Relaxed structures from a DFT study of one triplet O2 molecule in densified amorphous SiO2

They can include metastable forms, forms that only their symmetry keeps from distorting, and reference structures, such as a clean host or a free molecule. Many lattices were held, and may come from another functional. Learned potentials proposed many of the starting structures, and made any amorphous part.

A cell of the film with one added O2 (82 O and 40 Si atoms, net moment 2 μB), relaxed in r2SCAN+rVV10:
122
Lattice="11.6575 -0.2439 0.1905 -0.2482 11.7845 -0.1265 0.1936 -0.1264 11.6049" pbc="T T T"
Si 1.509 10.933 0.127
O 1.226 5.841 0.165
O 7.2 7.962 0.243
Si 6.95 6.35 0.321
O 4.432 2.885 0.429
Si 10.541 9.15 0.389
O 4.998 9.454 0.383
O 2.359 9.682 0.625
O 5.599 0.644 0.894
O 8.062 5.36 0.925
O 3.467 7.469 0.947
Si 9.615 5.015 1.025
Si 4.159 6.04 1.045
O 11.348 7.914 1.069
Si 3.687 9.027 1.208
O 9.987 3.457 1.305
O 1.752 0.228 1.439
O 5.729 6.157 1.391
O 9.556 9.75 1.529
Si 5.058 1.989 1.619
Si 1.524 5.446 1.716
O 0.869 3.998 1.97
O 3.117 5.238 2.008
O 10.108 5.934 2.266
O 11.41 1.395 2.367
O 6.287 2.733 2.387
Si 11.134 2.975 2.359
Si 11.145 7.151 2.487
O 0.879 6.623 2.648
Si 0.791 0.512 2.695
O 3.926 1.711 2.733
O 3.807 9.328 2.8
Si 10.05 9.812 3.088
O 6.766 8.626 3.17
O 11.348 10.763 3.216
O 7.513 7.683 3.4
O 10.552 8.298 3.488
O 10.57 3.371 3.799
O 1.752 0.894 3.94
Si 6.472 3.383 3.864
O 5.556 4.703 3.92
O 8.84 10.396 3.975
O 4.495 7.14 4.073
Si 3.252 1.452 4.183
O 8.021 3.723 4.182
Si 3.64 8.513 4.187
O 8.993 1.276 4.336
O 2.071 8.142 4.434
Si 9.306 2.843 4.624
O 6.869 -0.142 4.945
Si 4.923 5.816 4.898
Si 8.495 -0.142 4.951
O 4.247 0.468 5.028
O 6.026 2.362 5.04
O 3.096 2.785 5.065
O 4.207 9.412 5.418
O 3.547 5.243 5.544
Si 5.739 0.86 5.559
O 0.906 4.118 5.602
O 11.316 6.992 5.745
Si 1.127 7.914 5.724
Si 2.52 4.028 5.898
O 6.114 6.248 5.919
O 9.844 3.058 6.126
O 8.812 6.118 6.194
O 8.826 11.511 6.312
O 0.971 9.388 6.373
Si 11.255 3.589 6.753
O 1.907 6.976 6.803
Si 7.358 6.179 6.943
Si 10.277 6.379 6.851
Si 4.787 9.333 6.925
O 6.396 9.498 6.977
O 5.857 0.849 7.18
O 10.879 5.003 7.429
O 2.604 3.846 7.499
O 4.368 7.869 7.512
O 11.633 2.462 7.823
O 7.092 4.887 7.88
O 7.514 7.448 7.919
Si 1.226 9.794 7.915
O 4.292 10.549 7.875
O 1.672 11.323 7.925
Si 9.009 11.487 7.9
Si 2.904 7.383 8.027
O 10.119 7.339 8.15
Si 7.257 8.988 8.262
O 10.797 0.032 8.418
O 8.515 10.015 8.415
Si 5.102 0.222 8.473
O 2.283 8.764 8.627
O 8.417 0.938 8.685
O 3.808 1.145 8.809
Si 2.406 4.53 8.936
O 3.048 6.048 8.922
O 11.521 9.359 8.924
Si 11.401 1.425 9.026
Si 2.4 0.5 9.256
Si 7.036 4.419 9.417
O 0.874 4.686 9.441
Si 10.857 7.989 9.418
O 1.173 1.494 9.553
O 6.413 8.95 9.645
O 5.725 3.508 9.717
O 8.325 3.482 9.669
O 5.991 0.111 9.826
O 0.337 7.209 9.77
Si 8.737 1.949 9.931
O 3.097 3.503 9.97
O 10.343 1.947 10.141
O 6.982 5.712 10.394
Si 0.379 5.781 10.528
O 2.445 11.423 10.456
Si 4.484 3.695 10.74
O 9.944 8.451 10.691
O 7.893 1.384 11.191
O 4.394 5.231 11.203
O 10.529 5.265 11.231
Si 6.611 9.133 11.243
Si 6.788 0.198 11.253
O 0.179 10.377 11.388
O 7.323 10.583 11.421

A cell of the film with one added O2 (82 O and 40 Si atoms, net moment 2 μB), relaxed in r2SCAN+rVV10:
122
Lattice="11.7493 -0.0662 -0.1625 -0.0661 11.8733 -0.0341 -0.1629 -0.0379 11.2884" pbc="T T T"
O 8.03 5.25 -0.065
O 4.775 9.476 -0.011
O 3.22 7.35 0.072
Si 2.013 6.29 0.242
O 0.63 7.152 0.328
O 2.302 9.858 0.36
Si 9.543 4.983 0.5
Si 10.341 10.561 0.649
O 0.092 11.158 0.571
O 6.789 7.421 0.669
Si 3.477 8.811 0.686
O 10.402 8.94 0.783
O 6.179 1.77 0.954
O 2.16 1.25 1.115
Si 11.167 7.554 1.149
O 10.124 6.323 1.19
O 6.284 11.097 1.272
O 2.192 5.32 1.53
O 9.369 3.804 1.565
O 9.886 11.425 1.951
Si 6.007 0.595 2.11
Si 6.848 7.504 2.275
O 3.526 8.526 2.301
O 11.678 1.608 2.419
Si 1.54 1.622 2.549
O 4.468 4.31 2.472
O 4.503 0.845 2.669
O 0.1 7.917 2.74
O 6.001 8.816 2.735
Si 2.865 4.503 2.759
O 8.364 7.777 2.782
O 6.276 6.143 2.934
Si 10.404 0.766 2.982
O 2.146 3.064 2.971
Si 8.791 3.382 3.005
O 9.153 1.801 3.139
O 7.175 3.668 3.063
Si 5.855 4.617 3.287
O 2.041 0.37 3.453
O 6.818 0.356 3.509
Si 4.551 9.006 3.462
Si 3.605 0.147 3.822
O 8.389 10.175 3.935
O 4.018 10.482 3.851
O 9.624 4.255 4.104
O 2.562 5.372 4.103
Si 8.653 8.595 4.155
Si -0.025 8.227 4.303
O 10.877 0.211 4.445
O 10.181 8.357 4.591
Si 7.329 11.205 4.594
O 0.904 9.502 4.724
O 5.353 4.41 4.81
O 4.833 8.204 4.865
O 0.562 6.956 5.082
O 7.561 8.053 5.241
O 3.673 0.883 5.271
O 0.415 4.43 5.302
Si 1.478 5.646 5.272
Si 10.606 4.017 5.379
O 6.255 10.294 5.436
O 8.131 0.208 5.732
O 10.547 2.459 5.706
Si 6.143 8.691 5.745
Si 11.213 1.008 5.831
O 7.514 4.512 6.169
Si 1.507 9.62 6.23
O 1.057 1.28 6.26
Si 5.901 4.39 6.312
Si 2.576 0.709 6.472
O 2.609 8.47 6.511
O 2.245 10.997 6.565
O 10.046 4.855 6.651
O 2.261 5.881 6.673
O 10.356 0.338 7.054
O 5.325 3.109 7.123
O 5.481 5.715 7.097
Si 8.73 0.538 7.17
Si 8.567 5.089 7.247
O 0.233 9.371 7.212
O 5.971 8.274 7.301
O 8.138 2.024 7.442
Si 2.572 7.216 7.54
O 8.411 6.665 7.593
O 3.319 1.403 7.734
O 4.727 10.749 7.808
Si 5.446 6.952 8.107
Si 4.188 2.699 8.215
O 3.123 3.937 8.301
O 3.894 7.155 8.436
O 8.761 9.235 8.397
O 8.069 11.611 8.409
O 8.227 4.309 8.641
O 1.438 7.518 8.643
O 10.682 7.516 8.574
Si 9.098 7.683 8.644
Si 0.207 8.54 8.602
O 3.997 10.189 8.614
Si 8.312 2.706 8.89
O 0.404 3.682 8.951
O 9.832 2.341 9.262
Si 1.952 3.95 9.412
Si 8.27 10.387 9.429
O 6.199 6.608 9.492
O 4.906 2.483 9.659
O 0.296 9.624 9.778
Si 11.042 3.154 9.901
O 1.622 0.096 10.108
O 7.376 2.12 10.061
O 8.6 7.385 10.147
O 1.929 5.312 10.236
O 6.914 9.894 10.175
O 5.469 0.082 10.314
O 2.384 2.676 10.32
Si 5.923 1.627 10.591
O 9.269 10.82 10.628
O 10.457 4.45 10.678
Si 7.277 6.632 10.692
Si 1.032 10.609 10.805
Si 1.484 1.5 10.927
O -0.007 2.13 11.028
Si 5.741 10.562 11.064

A cell of the film with one added O2 (82 O and 40 Si atoms, net moment 2 μB), relaxed in r2SCAN+rVV10:
122
Lattice="11.7493 -0.0662 -0.1625 -0.0661 11.8733 -0.0341 -0.1629 -0.0379 11.2884" pbc="T T T"
O 8.114 5.324 -0.104
O 3.167 7.331 0.027
O 5.627 4.499 0.111
Si 1.96 6.284 0.252
O 0.609 7.187 0.384
O 2.35 9.876 0.392
Si 9.58 4.996 0.525
Si 3.506 8.779 0.621
Si 10.333 10.564 0.632
O 0.106 11.129 0.619
O 6.94 7.514 0.684
O 10.361 8.949 0.829
O 6.143 1.696 0.874
O 2.15 1.276 1.131
Si 11.152 7.581 1.211
O 6.161 11.03 1.201
O 10.15 6.317 1.258
O 2.18 5.318 1.537
O 9.327 3.82 1.577
O 9.831 11.462 1.894
Si 5.956 0.542 2.039
O 3.637 8.483 2.227
Si 6.918 7.529 2.292
O 11.648 1.618 2.416
O 4.434 4.307 2.537
O 4.471 0.833 2.621
Si 1.511 1.633 2.56
Si 2.831 4.513 2.788
O 0.08 7.969 2.801
O 6.077 8.843 2.755
O 6.274 6.158 2.858
O 8.412 7.749 2.885
Si 10.366 0.771 2.954
O 2.106 3.076 3.002
Si 8.762 3.388 3.02
O 9.12 1.805 3.138
O 7.146 3.681 3.089
Si 5.84 4.656 3.296
O 6.8 0.314 3.419
O 2.013 0.366 3.444
Si 4.595 9.006 3.424
Si 3.585 0.132 3.777
O 3.996 10.464 3.787
O 8.392 10.191 3.953
O 9.613 4.235 4.127
O 2.528 5.407 4.114
Si 8.673 8.623 4.229
O 10.84 0.171 4.398
Si -0.01 8.272 4.37
Si 7.304 11.225 4.559
O 10.205 8.432 4.684
O 5.355 4.548 4.831
O 4.849 8.217 4.84
O 0.972 9.516 4.774
O 0.553 6.984 5.142
O 3.683 0.878 5.218
O 0.408 4.445 5.311
Si 1.464 5.665 5.303
O 7.564 8.112 5.314
Si 10.613 3.985 5.387
O 6.217 10.341 5.415
O 8.078 0.267 5.686
O 10.611 2.42 5.675
Si 11.211 0.939 5.79
Si 6.12 8.744 5.755
O 1.06 1.116 6.226
O 7.531 4.51 6.161
Si 5.918 4.459 6.322
Si 1.625 9.615 6.263
Si 2.618 0.667 6.441
O 2.676 8.419 6.53
O 2.454 10.943 6.601
O 10.055 4.792 6.68
O 2.261 5.862 6.704
O 10.324 0.297 7.006
Si 8.707 0.543 7.127
O 5.298 3.18 7.104
O 5.58 5.783 7.145
Si 8.576 5.074 7.254
O 5.908 8.374 7.318
O 0.355 9.453 7.264
O 8.162 2.041 7.419
O 8.447 6.656 7.585
Si 2.608 7.185 7.578
O 3.309 1.437 7.676
Si 5.483 7.026 8.141
Si 4.163 2.724 8.178
O 3.098 3.956 8.324
O 8.784 9.246 8.328
O 8.052 11.611 8.368
O 3.923 7.113 8.486
O 10.735 7.543 8.466
O 8.205 4.305 8.646
Si 9.156 7.703 8.59
Si 0.266 8.566 8.614
O 1.484 7.532 8.674
Si 8.298 2.701 8.88
O 0.38 3.628 8.939
O 9.802 2.338 9.298
Si 1.912 3.943 9.42
Si 8.3 10.386 9.379
O 6.291 6.754 9.508
O 4.874 2.42 9.599
O 0.308 9.594 9.841
Si 11.031 3.133 9.916
O 7.341 2.088 10.014
O 1.628 0.083 10.136
O 8.726 7.441 10.122
O 6.966 9.875 10.149
O 5.458 0.015 10.197
O 1.791 5.301 10.246
O 2.368 2.68 10.331
Si 5.893 1.561 10.513
O 9.324 10.808 10.564
O 10.501 4.438 10.722
Si 7.39 6.726 10.688
Si 1.05 10.598 10.848
Si 1.478 1.495 10.938
O 4.467 4.945 10.883
O -0.023 2.093 11.029
Si 5.724 10.506 10.966
O 4.608 9.35 11.096

A cell of the film with one added O2 (82 O and 40 Si atoms, net moment 2 μB), relaxed in r2SCAN+rVV10:
122
Lattice="11.7493 -0.0662 -0.1625 -0.0661 11.8733 -0.0341 -0.1629 -0.0379 11.2884" pbc="T T T"
O 8.152 5.284 -0.094
O 3.206 7.312 0.038
O 5.665 4.471 0.139
Si 2.002 6.26 0.258
O 0.645 7.154 0.387
O 2.386 9.857 0.393
Si 9.619 4.96 0.531
Si 3.54 8.761 0.632
O 0.143 11.102 0.63
O 6.971 7.469 0.691
Si 10.373 10.53 0.653
O 10.403 8.914 0.843
O 6.199 1.674 0.894
O 2.188 1.238 1.145
Si 11.191 7.544 1.22
O 6.194 11.008 1.226
O 10.187 6.281 1.267
O 2.223 5.298 1.546
O 9.377 3.777 1.58
O 9.878 11.42 1.922
Si 6 0.524 2.062
O 3.664 8.47 2.24
Si 6.954 7.494 2.299
O 11.69 1.583 2.434
O 4.474 4.279 2.546
O 4.517 0.831 2.641
Si 1.552 1.605 2.572
Si 2.872 4.489 2.796
O 0.121 7.922 2.81
O 6.111 8.809 2.756
O 6.316 6.125 2.878
O 8.449 7.722 2.886
Si 10.411 0.735 2.976
O 2.142 3.053 3.003
Si 8.806 3.351 3.024
O 7.191 3.649 3.089
O 9.162 1.769 3.153
Si 5.883 4.62 3.305
O 6.839 0.291 3.444
Si 4.634 8.986 3.43
O 2.061 0.345 3.463
Si 3.634 0.119 3.794
O 4.053 10.453 3.792
O 8.427 10.161 3.964
O 9.659 4.197 4.13
O 2.57 5.38 4.126
Si 8.708 8.592 4.233
O 10.885 0.143 4.424
Si 0.027 8.232 4.378
Si 7.344 11.195 4.579
O 10.241 8.401 4.686
O 5.4 4.494 4.84
O 4.883 8.196 4.846
O 1.013 9.475 4.776
O 3.728 0.861 5.237
O 0.582 6.945 5.157
O 0.454 4.404 5.312
Si 1.502 5.63 5.313
O 7.597 8.078 5.315
Si 10.656 3.954 5.393
O 6.258 10.311 5.434
O 8.124 0.228 5.709
O 10.649 2.392 5.7
Si 11.253 0.912 5.817
Si 6.157 8.712 5.763
O 7.575 4.48 6.172
O 1.102 1.089 6.255
Si 5.962 4.419 6.332
Si 1.667 9.581 6.265
Si 2.662 0.638 6.457
O 2.714 8.383 6.537
O 2.499 10.91 6.592
O 10.1 4.777 6.677
O 2.291 5.828 6.719
O 10.366 0.269 7.032
O 5.347 3.141 7.119
O 5.613 5.747 7.145
Si 8.748 0.512 7.15
Si 8.623 5.052 7.258
O 5.944 8.336 7.324
O 0.398 9.43 7.268
O 8.197 2.009 7.436
O 8.488 6.633 7.589
Si 2.644 7.153 7.589
O 3.358 1.396 7.699
Si 5.52 6.987 8.146
Si 4.213 2.687 8.194
O 3.147 3.919 8.336
O 8.817 9.218 8.348
O 8.092 11.584 8.395
O 3.96 7.075 8.494
O 10.773 7.523 8.472
Si 9.194 7.675 8.601
Si 0.304 8.545 8.619
O 8.263 4.281 8.652
O 1.522 7.51 8.684
Si 8.348 2.678 8.892
O 0.431 3.599 8.949
O 9.854 2.309 9.299
Si 1.962 3.915 9.432
Si 8.337 10.357 9.403
O 6.332 6.712 9.51
O 4.924 2.392 9.617
O 0.342 9.576 9.844
Si 11.078 3.109 9.923
O 7.394 2.077 10.035
O 1.657 0.065 10.142
O 8.764 7.399 10.132
O 5.516 -0.007 10.217
O 7.006 9.842 10.177
O 1.84 5.277 10.252
O 2.416 2.657 10.353
Si 5.948 1.54 10.533
O 9.36 10.779 10.589
O 10.54 4.414 10.721
Si 7.427 6.685 10.695
O 4.515 4.925 10.897
Si 1.084 10.578 10.853
Si 1.52 1.473 10.953
O 0.022 2.08 11.049
Si 5.766 10.482 10.99
O 4.647 9.331 11.115

A cell of the film with one added O2 (82 O and 40 Si atoms, net moment 2 μB), relaxed in r2SCAN+rVV10:
122
Lattice="11.7493 -0.0662 -0.1625 -0.0661 11.8733 -0.0341 -0.1629 -0.0379 11.2884" pbc="T T T"
O 8.029 5.292 -0.081
O 3.216 7.338 0.013
Si 2.003 6.292 0.222
O 9.344 1.502 0.392
O 0.636 7.165 0.366
O 2.385 9.884 0.351
Si 9.517 4.994 0.53
O 8.349 0.823 0.594
Si 3.541 8.796 0.595
O 0.17 11.127 0.62
O 6.843 7.471 0.689
Si 10.418 10.531 0.68
O 10.421 8.921 0.831
O 6.01 1.818 0.893
O 2.117 1.319 1.101
O 10.128 6.319 1.219
Si 11.179 7.54 1.2
O 5.99 11.134 1.244
O 2.204 5.31 1.492
O 9.294 3.852 1.622
O 9.986 11.364 2.017
Si 5.881 0.66 2.078
O 3.641 8.521 2.207
Si 6.894 7.531 2.296
O 11.655 1.652 2.427
Si 1.518 1.667 2.548
O 4.462 4.347 2.485
O 4.433 0.978 2.718
O 6.07 8.862 2.747
Si 2.856 4.533 2.755
O 8.398 7.795 2.843
O 0.101 7.901 2.799
O 6.311 6.158 2.925
Si 10.423 0.765 3.014
O 2.134 3.098 2.991
Si 8.762 3.375 3.059
O 7.14 3.649 3.124
O 9.157 1.794 3.178
Si 5.846 4.649 3.305
O 1.996 0.4 3.445
O 6.779 0.386 3.43
Si 4.588 9.053 3.408
Si 3.558 0.18 3.816
O 3.996 10.521 3.754
O 8.36 10.238 3.928
O 9.604 4.243 4.148
O 2.518 5.441 4.065
Si 8.65 8.668 4.19
Si -0.027 8.273 4.351
O 10.897 0.233 4.479
O 10.184 8.462 4.633
Si 7.285 11.272 4.559
O 0.94 9.532 4.749
O 5.311 4.497 4.823
O 4.824 8.268 4.831
O 0.533 7.001 5.156
O 3.644 0.88 5.274
O 0.408 4.47 5.3
Si 1.467 5.689 5.268
O 7.544 8.155 5.281
Si 10.609 4.039 5.407
O 6.193 10.382 5.405
O 8.089 0.248 5.722
Si 6.104 8.782 5.744
O 10.594 2.487 5.76
Si 11.216 1.017 5.872
O 7.494 4.585 6.137
O 1.059 1.217 6.326
Si 5.882 4.485 6.316
Si 1.558 9.634 6.254
Si 2.595 0.69 6.507
O 2.634 8.462 6.518
O 2.297 5.887 6.646
O 2.353 10.97 6.635
O 10.033 4.9 6.657
O 10.314 0.363 7.066
O 5.292 3.22 7.147
O 5.509 5.829 7.093
Si 8.692 0.588 7.163
Si 8.546 5.163 7.218
O 0.274 9.428 7.232
O 5.896 8.398 7.308
O 8.079 2.076 7.389
Si 2.577 7.208 7.54
O 8.397 6.738 7.566
O 3.347 1.42 7.731
Si 5.438 7.05 8.12
Si 4.129 2.768 8.194
O 3.014 3.957 8.249
O 8.716 9.292 8.38
O 3.88 7.172 8.466
O 10.666 7.582 8.542
O 8.092 11.694 8.456
O 8.173 4.386 8.603
O 1.409 7.489 8.609
Si 9.084 7.747 8.625
Si 0.222 8.56 8.598
Si 8.219 2.781 8.831
O 0.313 3.706 8.925
O 9.73 2.397 9.224
Si 1.861 3.971 9.378
O 6.211 6.717 9.498
Si 8.324 10.449 9.45
O 4.772 2.564 9.666
O 0.352 9.603 9.806
Si 10.97 3.148 9.879
O 7.22 2.239 9.959
O 1.638 0.099 10.109
O 8.623 7.429 10.136
O 5.423 0.118 10.205
O 1.854 5.329 10.206
O 2.294 2.707 10.289
O 6.992 10.017 10.263
Si 5.807 1.679 10.531
O 9.424 10.763 10.596
O 10.429 4.416 10.729
Si 7.298 6.69 10.691
Si 1.084 10.605 10.815
Si 1.437 1.508 10.903
O -0.081 2.069 10.946
Si 5.682 10.612 10.99
O 4.632 9.388 11.063
